Relaxed structures: R-3m KTbS2(10-14) on P3221 SiO2(10-10)

3 cells of KTbS2(10-14) on 4 of SiO2(10-10), with [12-3-1] along [1-210]; the film is strained by +2.8% and −2.5% in the plane and +0.0% along its normal. The learned potential PET-MAD placed the film on the substrate, for up to three pairs of terminations. DFT then relaxed up to 6 Å on each side of the interface, with the rest of the substrate held and the rest of the film rigid, and the same atoms of each slab alone.

The interface (21 K, 120 O, 42 S, 60 Si and 21 Tb atoms), relaxed in r2SCAN+rVV10:
264
Lattice="-9.748 0 0 -4.874 -10.7655 0 0 0 56" pbc="T T F"
O -10.149 -6.26 7.563
O -5.275 -6.26 7.563
O -5.275 -0.878 7.563
O -0.401 -0.878 7.563
Si -9.779 -7.012 8.814
Si -4.905 -7.012 8.814
Si -9.779 -1.629 8.814
Si -4.905 -1.629 8.814
O -10.487 -8.347 9.356
O -5.613 -8.347 9.356
O -10.487 -2.964 9.356
O -5.613 -2.964 9.356
O -8.673 -6.57 9.91
O -3.799 -6.57 9.91
O -8.673 -1.187 9.91
O -3.799 -1.187 9.91
O -12.494 -9.588 10.5
O -7.62 -9.588 10.5
O -7.62 -4.205 10.5
O -2.746 -4.205 10.5
Si -11.027 -8.972 10.746
Si -6.153 -8.972 10.746
Si -11.027 -3.589 10.746
Si -6.153 -3.589 10.746
Si -8.588 -5.385 11.022
Si -3.714 -5.385 11.022
Si -8.588 -0.003 11.022
Si -3.714 -0.003 11.022
O -10.067 -10.167 11.252
O -5.193 -10.167 11.252
O -10.067 -4.784 11.252
O -5.193 -4.784 11.252
O -11.06 -7.793 11.848
O -6.186 -7.793 11.848
O -6.186 -2.411 11.848
O -1.312 -2.411 11.848
O -8.052 -6.005 12.405
O -3.178 -6.005 12.405
O -8.052 -0.623 12.405
O -3.178 -0.623 12.405
Si -12.003 -7.187 13.009
Si -7.129 -7.187 13.009
Si -7.129 -1.804 13.009
Si -2.255 -1.804 13.009
O -12.946 -8.37 13.573
O -8.072 -8.37 13.573
O -8.072 -2.987 13.573
O -3.198 -2.987 13.573
O -11.078 -6.573 14.173
O -6.204 -6.573 14.173
O -6.204 -1.19 14.173
O -1.33 -1.19 14.173
O -10.093 -9.575 14.742
O -5.219 -9.575 14.742
O -10.093 -4.193 14.742
O -5.219 -4.193 14.742
Si -13.49 -8.971 14.968
Si -8.616 -8.971 14.968
Si -8.616 -3.588 14.968
Si -3.742 -3.588 14.968
Si -11.053 -5.383 15.268
Si -6.179 -5.383 15.268
Si -6.179 0 15.268
Si -1.305 0 15.268
O -12.53 -10.161 15.494
O -7.656 -10.161 15.494
O -7.656 -4.779 15.494
O -2.782 -4.779 15.494
O -8.641 -7.781 16.062
O -3.767 -7.781 16.062
O -8.641 -2.398 16.062
O -3.767 -2.398 16.062
O -10.51 -5.987 16.66
O -5.636 -5.987 16.66
O -5.636 -0.604 16.66
O -0.762 -0.604 16.66
Si -9.575 -7.177 17.228
Si -4.701 -7.177 17.228
Si -9.575 -1.794 17.228
Si -4.701 -1.794 17.228
O -10.51 -8.367 17.796
O -5.636 -8.367 17.796
O -10.51 -2.984 17.796
O -5.636 -2.984 17.796
O -8.641 -6.573 18.394
O -3.767 -6.573 18.394
O -8.641 -1.19 18.394
O -3.767 -1.19 18.394
O -12.53 -9.575 18.963
O -7.656 -9.575 18.963
O -7.656 -4.193 18.963
O -2.782 -4.193 18.963
Si -11.053 -8.971 19.189
Si -6.179 -8.971 19.189
Si -11.053 -3.588 19.189
Si -6.179 -3.588 19.189
Si -8.616 -5.383 19.489
Si -3.742 -5.383 19.489
Si -8.616 0 19.489
Si -3.742 0 19.489
O -10.093 -10.161 19.715
O -5.219 -10.161 19.715
O -10.093 -4.779 19.715
O -5.219 -4.779 19.715
O -11.078 -7.781 20.283
O -6.204 -7.781 20.283
O -6.204 -2.398 20.283
O -1.33 -2.398 20.283
O -8.073 -5.987 20.881
O -3.199 -5.987 20.881
O -8.073 -0.604 20.881
O -3.199 -0.604 20.881
Si -12.012 -7.177 21.449
Si -7.138 -7.177 21.449
Si -7.138 -1.794 21.449
Si -2.264 -1.794 21.449
O -12.947 -8.367 22.017
O -8.073 -8.367 22.017
O -8.073 -2.984 22.017
O -3.199 -2.984 22.017
O -11.078 -6.573 22.615
O -6.204 -6.573 22.615
O -6.204 -1.19 22.615
O -1.33 -1.19 22.615
O -10.093 -9.575 23.184
O -5.219 -9.575 23.184
O -10.093 -4.193 23.184
O -5.219 -4.193 23.184
Si -13.49 -8.971 23.41
Si -8.616 -8.971 23.41
Si -8.616 -3.588 23.41
Si -3.742 -3.588 23.41
Si -11.072 -5.357 23.672
Si -6.173 -5.379 23.706
Si -6.166 -0.007 23.706
Si -1.295 -0.028 23.744
O -12.52 -10.164 23.929
O -7.653 -4.779 23.922
O -2.807 -4.804 23.906
O -7.638 -10.14 23.975
O -8.666 -7.702 24.362
O -3.676 -2.412 24.53
O -3.857 -7.834 24.575
O -8.681 -2.457 24.63
O -5.586 -0.686 25.04
O -10.47 -5.878 25.055
O -5.573 -5.933 25.087
O -0.843 -0.765 25.132
Si -9.707 -7.211 25.47
O -10.791 -8.373 25.733
Si -4.843 -7.224 25.71
Si -4.687 -1.867 25.672
Si -9.601 -1.859 25.857
O -6.051 -8.282 26.063
O -5.574 -3.127 26.138
O -10.201 -3.181 26.617
O -8.709 -6.862 26.652
O -12.982 -9.308 26.914
O -3.891 -1.288 26.989
Si -11.399 -8.955 27.116
O -4.089 -6.761 27.084
O -8.985 -0.969 27.112
O -11.755 -5.197 27.257
O -10.692 -10.385 27.41
O -6.87 -4.944 27.403
O -8.127 -9.575 27.474
Si -6.762 -8.703 27.459
Si -5.832 -3.72 27.635
Si -7.947 -6.05 27.781
Si -10.561 -4.232 27.819
Si -9.199 -10.752 27.873
Si -13.872 -10.278 27.858
Si -3.36 -5.644 28.031
O -5.647 -9.701 28.128
O -4.419 -4.4 28.18
O -11.031 -7.972 28.3
O -7.019 -7.331 28.352
O -9.203 -5.145 28.392
O -6.344 -2.558 28.582
O -11.018 -3.682 29.217
S -13.149 -10.034 29.852
S -4.557 -0.17 30.006
S -2.88 -6.168 30.102
Tb -10.947 -8.392 30.36
K -3.513 -3.089 30.367
Tb -7.198 -1.743 30.386
K -6.548 -10.313 30.641
K -5.673 -7.006 30.607
Tb -9.559 -4.591 30.704
S -8.657 -7.289 30.908
S -6.833 -4.301 30.974
S -9.734 -1.985 31.02
S -10.988 -8.67 33.258
S -7.386 -1.393 33.337
K -14.005 -9.52 33.497
K -2.785 -5.807 33.499
S -9.422 -4.93 33.525
Tb -8.469 -7.499 33.568
Tb -6.73 -4.003 33.602
S -7.384 -10.091 33.734
S -4.109 -2.967 33.724
K -1.01 -2.143 33.733
Tb -5.003 -0.391 33.733
S -5.824 -6.634 33.769
S -8.306 -7.596 36.369
S -6.681 -4.008 36.369
S -5.056 -0.419 36.369
Tb -7.368 -10.164 36.535
K -11.43 -8.371 36.535
Tb -5.743 -6.576 36.535
K -9.805 -4.783 36.535
Tb -4.118 -2.987 36.535
K -8.181 -1.194 36.535
S -4.804 -9.147 36.702
S -3.179 -5.558 36.702
S -1.555 -1.97 36.702
S -7.345 -10.174 39.313
S -5.72 -6.585 39.313
S -4.095 -2.997 39.313
Tb -4.782 -9.153 39.479
K -8.844 -7.361 39.479
Tb -3.157 -5.565 39.479
K -7.22 -3.772 39.479
Tb -1.532 -1.976 39.479
K -5.595 -0.184 39.479
S -11.966 -8.136 39.646
S -10.342 -4.547 39.646
S -8.717 -0.959 39.646
S -4.759 -9.163 42.258
S -3.134 -5.575 42.258
S -1.509 -1.986 42.258
K -7.883 -9.938 42.423
Tb -11.944 -8.143 42.423
K -6.258 -6.35 42.423
Tb -10.319 -4.554 42.423
K -4.634 -2.761 42.423
Tb -8.694 -0.966 42.423
S -11.005 -10.714 42.591
S -9.38 -7.125 42.591
S -7.756 -3.537 42.591
S -11.918 -8.149 45.204
S -10.293 -4.561 45.204
S -8.669 -0.972 45.204
Tb -11.004 -10.715 45.37
S -8.412 -9.72 45.429
K -5.26 -8.948 45.368
Tb -9.38 -7.127 45.37
S -6.787 -6.131 45.429
K -3.635 -5.36 45.368
Tb -7.755 -3.538 45.37
S -5.163 -2.542 45.429
K -2.01 -1.771 45.368
Tb -8.283 -9.773 48.074
S -9.248 -7.182 48.117
Tb -6.659 -6.185 48.074
S -7.623 -3.593 48.117
Tb -5.034 -2.596 48.074
S -5.999 -0.005 48.117
S -5.849 -8.708 48.444
K -12.428 -7.94 48.428
S -4.225 -5.119 48.444
K -10.803 -4.351 48.428
S -2.6 -1.531 48.444
K -9.179 -0.763 48.428

The strained slab of R-3m KTbS2(10-14) alone (21 K, 42 S and 21 Tb atoms), relaxed in r2SCAN+rVV10:
84
Lattice="-9.748 0 0 -4.874 -10.7655 0 0 0 32" pbc="T T F"
K -6.904 -10.352 7.024
S -13.487 -9.584 7.029
K -5.278 -6.763 7.022
S -11.863 -5.995 7.032
K -3.655 -3.174 7.025
S -10.238 -2.407 7.031
S -8.45 -7.53 7.346
S -6.825 -3.941 7.346
S -5.2 -0.353 7.346
Tb -11.042 -8.525 7.404
Tb -9.417 -4.937 7.404
Tb -7.793 -1.348 7.404
S -10.915 -8.579 10.043
S -9.291 -4.991 10.043
S -7.667 -1.402 10.043
K -4.317 -9.355 10.115
Tb -8.312 -7.59 10.107
K -2.691 -5.765 10.117
Tb -6.689 -4.001 10.107
K -1.07 -2.18 10.115
Tb -5.064 -0.412 10.107
S -7.398 -10.159 10.263
S -5.773 -6.57 10.263
S -4.149 -2.982 10.263
S -8.316 -7.594 12.892
S -6.692 -4.005 12.892
S -5.067 -0.417 12.892
Tb -7.378 -10.161 13.058
K -11.441 -8.369 13.058
Tb -5.753 -6.573 13.058
K -9.816 -4.78 13.058
Tb -4.129 -2.984 13.058
K -8.191 -1.192 13.058
S -4.815 -9.144 13.225
S -3.19 -5.556 13.225
S -1.565 -1.967 13.225
S -7.355 -10.171 15.836
S -5.73 -6.583 15.836
S -4.106 -2.994 15.836
Tb -4.792 -9.151 16.002
K -8.855 -7.358 16.002
Tb -3.167 -5.562 16.002
K -7.23 -3.77 16.002
Tb -1.543 -1.974 16.002
K -5.605 -0.181 16.002
S -11.977 -8.133 16.169
S -10.352 -4.545 16.169
S -8.727 -0.956 16.169
S -4.769 -9.161 18.781
S -3.144 -5.572 18.781
S -1.52 -1.984 18.781
K -7.893 -9.936 18.946
Tb -11.954 -8.14 18.946
K -6.269 -6.347 18.946
Tb -10.329 -4.551 18.946
K -4.644 -2.759 18.946
Tb -8.705 -0.963 18.946
S -11.015 -10.711 19.114
S -9.391 -7.122 19.114
S -7.766 -3.534 19.114
S -11.928 -8.147 21.727
S -10.304 -4.558 21.727
S -8.679 -0.97 21.727
Tb -11.015 -10.712 21.892
K -5.27 -8.945 21.891
Tb -9.39 -7.124 21.892
K -3.646 -5.357 21.891
Tb -7.766 -3.535 21.892
K -2.021 -1.768 21.891
S -8.422 -9.717 21.952
S -6.798 -6.128 21.952
S -5.173 -2.54 21.952
Tb -8.293 -9.771 24.596
S -9.258 -7.179 24.64
Tb -6.669 -6.182 24.596
S -7.634 -3.591 24.64
Tb -5.044 -2.594 24.596
S -6.009 -0.002 24.64
S -5.86 -8.705 24.968
K -12.438 -7.937 24.951
S -4.235 -5.117 24.968
K -10.814 -4.349 24.951
S -2.61 -1.528 24.968
K -9.189 -0.76 24.951

The interface (21 K, 120 O, 42 S, 60 Si and 21 Tb atoms), relaxed in r2SCAN+rVV10:
264
Lattice="-9.748 0 0 -4.874 -10.7655 0 0 0 53.76" pbc="T T F"
O -8.764 -6.82 6.583
O -3.89 -6.82 6.583
O -8.764 -1.437 6.583
O -3.89 -1.437 6.583
O -11.87 -10.005 6.821
O -6.995 -10.005 6.821
O -6.995 -4.622 6.821
O -2.122 -4.622 6.821
Si -8.28 -5.601 7.372
Si -3.406 -5.601 7.372
Si -8.28 -0.218 7.372
Si -3.406 -0.218 7.372
Si -10.784 -9.182 7.59
Si -5.91 -9.182 7.59
Si -10.784 -3.799 7.59
Si -5.91 -3.799 7.59
O -9.342 -9.734 7.678
O -4.468 -9.734 7.678
O -9.342 -4.351 7.678
O -4.468 -4.351 7.678
O -11.064 -7.964 8.534
O -6.19 -7.964 8.534
O -6.19 -2.581 8.534
O -1.316 -2.581 8.534
O -7.778 -5.902 8.936
O -2.904 -5.902 8.936
O -7.778 -0.52 8.936
O -2.904 -0.52 8.936
Si -11.986 -7.179 9.632
Si -7.112 -7.179 9.632
Si -7.112 -1.796 9.632
Si -2.238 -1.796 9.632
O -12.996 -8.296 10.207
O -8.122 -8.296 10.207
O -8.122 -2.913 10.207
O -3.248 -2.913 10.207
O -11.05 -6.605 10.818
O -6.176 -6.605 10.818
O -6.176 -1.223 10.818
O -1.302 -1.223 10.818
O -10.09 -9.585 11.341
O -5.216 -9.585 11.341
O -10.09 -4.202 11.341
O -5.216 -4.202 11.341
Si -13.493 -8.963 11.586
Si -8.619 -8.963 11.586
Si -8.619 -3.581 11.586
Si -3.745 -3.581 11.586
Si -11.053 -5.383 11.887
Si -6.179 -5.383 11.887
Si -6.179 0 11.887
Si -1.305 0 11.887
O -12.53 -10.161 12.113
O -7.656 -10.161 12.113
O -7.656 -4.779 12.113
O -2.782 -4.779 12.113
O -8.641 -7.781 12.681
O -3.767 -7.781 12.681
O -8.641 -2.398 12.681
O -3.767 -2.398 12.681
O -10.51 -5.987 13.279
O -5.636 -5.987 13.279
O -5.636 -0.604 13.279
O -0.762 -0.604 13.279
Si -9.575 -7.177 13.847
Si -4.701 -7.177 13.847
Si -9.575 -1.794 13.847
Si -4.701 -1.794 13.847
O -10.51 -8.367 14.416
O -5.636 -8.367 14.416
O -10.51 -2.984 14.416
O -5.636 -2.984 14.416
O -8.641 -6.573 15.014
O -3.767 -6.573 15.014
O -8.641 -1.19 15.014
O -3.767 -1.19 15.014
O -12.53 -9.575 15.582
O -7.656 -9.575 15.582
O -7.656 -4.193 15.582
O -2.782 -4.193 15.582
Si -11.053 -8.971 15.808
Si -6.179 -8.971 15.808
Si -11.053 -3.588 15.808
Si -6.179 -3.588 15.808
Si -8.616 -5.383 16.108
Si -3.742 -5.383 16.108
Si -8.616 0 16.108
Si -3.742 0 16.108
O -10.093 -10.161 16.334
O -5.219 -10.161 16.334
O -10.093 -4.779 16.334
O -5.219 -4.779 16.334
O -11.078 -7.781 16.902
O -6.204 -7.781 16.902
O -6.204 -2.398 16.902
O -1.33 -2.398 16.902
O -8.073 -5.987 17.5
O -3.199 -5.987 17.5
O -8.073 -0.604 17.5
O -3.199 -0.604 17.5
Si -12.012 -7.177 18.068
Si -7.138 -7.177 18.068
Si -7.138 -1.794 18.068
Si -2.264 -1.794 18.068
O -12.947 -8.367 18.637
O -8.073 -8.367 18.637
O -8.073 -2.984 18.637
O -3.199 -2.984 18.637
O -11.078 -6.573 19.235
O -6.204 -6.573 19.235
O -6.204 -1.19 19.235
O -1.33 -1.19 19.235
O -10.093 -9.575 19.803
O -5.219 -9.575 19.803
O -10.093 -4.193 19.803
O -5.219 -4.193 19.803
Si -13.49 -8.971 20.029
Si -8.616 -8.971 20.029
Si -8.616 -3.588 20.029
Si -3.742 -3.588 20.029
Si -11.053 -5.383 20.329
Si -6.179 -5.383 20.329
Si -6.179 0 20.329
Si -1.305 0 20.329
O -12.53 -10.161 20.555
O -7.656 -10.161 20.555
O -7.656 -4.779 20.555
O -2.782 -4.779 20.555
O -8.641 -7.781 21.123
O -3.767 -7.781 21.123
O -8.641 -2.398 21.123
O -3.767 -2.398 21.123
O -10.515 -5.977 21.723
O -5.656 -5.996 21.724
O -5.655 -0.642 21.721
O -0.738 -0.578 21.718
Si -9.56 -7.157 22.279
Si -4.702 -7.177 22.284
Si -9.522 -1.73 22.314
Si -4.593 -1.706 22.318
O -10.432 -8.388 22.834
O -5.633 -8.348 22.924
O -10.46 -2.839 23.013
O -5.371 -2.937 23.054
O -8.593 -6.514 23.396
O -3.736 -6.525 23.387
O -8.557 -1.034 23.423
O -3.642 -0.962 23.38
O -7.616 -4.093 23.802
O -2.729 -4.219 23.971
O -12.43 -9.422 24.106
Si -10.927 -8.849 24.303
Si -6.162 -3.586 24.263
O -7.535 -9.513 24.431
Si -6.064 -8.871 24.397
Si -8.557 -5.285 24.436
Si -11.04 -3.535 24.354
Si -3.631 -5.409 24.546
Si -13.358 -10.643 24.563
Si -8.569 -10.746 24.688
O -10.035 -10.088 24.829
O -5.329 -5.009 24.757
O -10.015 -4.722 24.754
O -5.071 -10.046 24.912
O -10.829 -7.523 25.219
O -5.903 -7.618 25.421
O -6.287 -2.553 25.499
O -1.483 -2.479 25.547
O -7.732 -5.781 25.733
O -3.218 -6.16 25.884
O -7.939 -0.579 25.927
Si -6.172 -6.117 25.958
O -3.413 -0.849 26.008
Si -7.577 -2.079 26.349
Si -11.752 -7.106 26.523
O -3.722 -3.546 26.504
Si -2.772 -2.268 26.575
O -8.548 -3.068 26.965
O -12.306 -8.444 27.161
O -5.62 -5.703 27.331
K -5.091 -9.721 27.912
S -10.883 -5.854 27.982
Tb -3.895 -4.773 28.429
S -2.311 -1.995 28.614
S -8.941 -9.138 29.004
K -7.383 -6.362 29.174
Tb -11.53 -8.339 29.26
S -5.928 -3.345 29.415
K -9.082 -2.874 29.375
S -7.419 -0.161 29.394
S -4.305 -7.251 29.549
Tb -4.819 -0.86 29.46
S -3.237 -4.508 31.841
S -11.38 -8.15 32.022
K -8.177 -8.882 32.092
K -1.722 -1.697 32.147
S -4.836 -0.916 32.073
Tb -12.39 -10.72 32.217
Tb -4.181 -7.073 32.173
Tb -5.764 -3.556 32.166
S -6.792 -6.074 32.339
K -9.928 -5.346 32.252
S -5.126 -9.702 32.365
S -8.391 -2.549 32.369
S -12.349 -10.72 34.954
S -4.225 -7.131 34.954
S -5.85 -3.543 34.954
Tb -5.164 -9.699 35.119
K -10.849 -7.906 35.12
Tb -6.788 -6.111 35.119
K -2.726 -4.318 35.12
Tb -8.413 -2.522 35.119
K -4.35 -0.729 35.12
S -7.727 -8.682 35.287
S -9.352 -5.093 35.287
S -1.228 -1.505 35.287
S -5.187 -9.709 37.898
S -6.811 -6.12 37.898
S -8.436 -2.532 37.898
K -11.81 -10.484 38.064
Tb -7.75 -8.688 38.064
K -3.687 -6.896 38.064
Tb -9.374 -5.1 38.064
K -5.312 -3.307 38.064
Tb -1.251 -1.511 38.064
S -10.313 -7.671 38.231
S -2.19 -4.082 38.231
S -3.814 -0.494 38.231
S -7.773 -8.698 40.842
S -9.397 -5.11 40.842
S -1.274 -1.521 40.842
K -4.648 -9.473 41.008
Tb -10.336 -7.678 41.008
K -6.273 -5.885 41.008
Tb -2.212 -4.089 41.008
K -7.898 -2.296 41.008
Tb -3.837 -0.5 41.008
S -11.274 -10.249 41.175
S -3.151 -6.66 41.175
S -4.776 -3.072 41.175
S -10.361 -7.684 43.789
S -2.238 -4.096 43.789
S -3.863 -0.507 43.789
Tb -11.275 -10.25 43.954
S -13.867 -9.255 44.014
K -7.272 -8.483 43.952
Tb -3.151 -6.662 43.954
S -5.744 -5.666 44.014
K -8.896 -4.895 43.952
Tb -4.776 -3.073 43.954
S -7.369 -2.078 44.014
K -0.773 -1.306 43.952
S -11.407 -10.305 46.702
Tb -4.248 -9.308 46.658
S -3.283 -6.717 46.702
Tb -5.873 -5.72 46.658
S -4.908 -3.128 46.702
Tb -7.497 -2.131 46.658
S -6.682 -8.243 47.029
K -9.851 -7.475 47.013
S -8.307 -4.654 47.029
K -11.476 -3.886 47.013
S -9.931 -1.066 47.029
K -3.353 -0.298 47.013
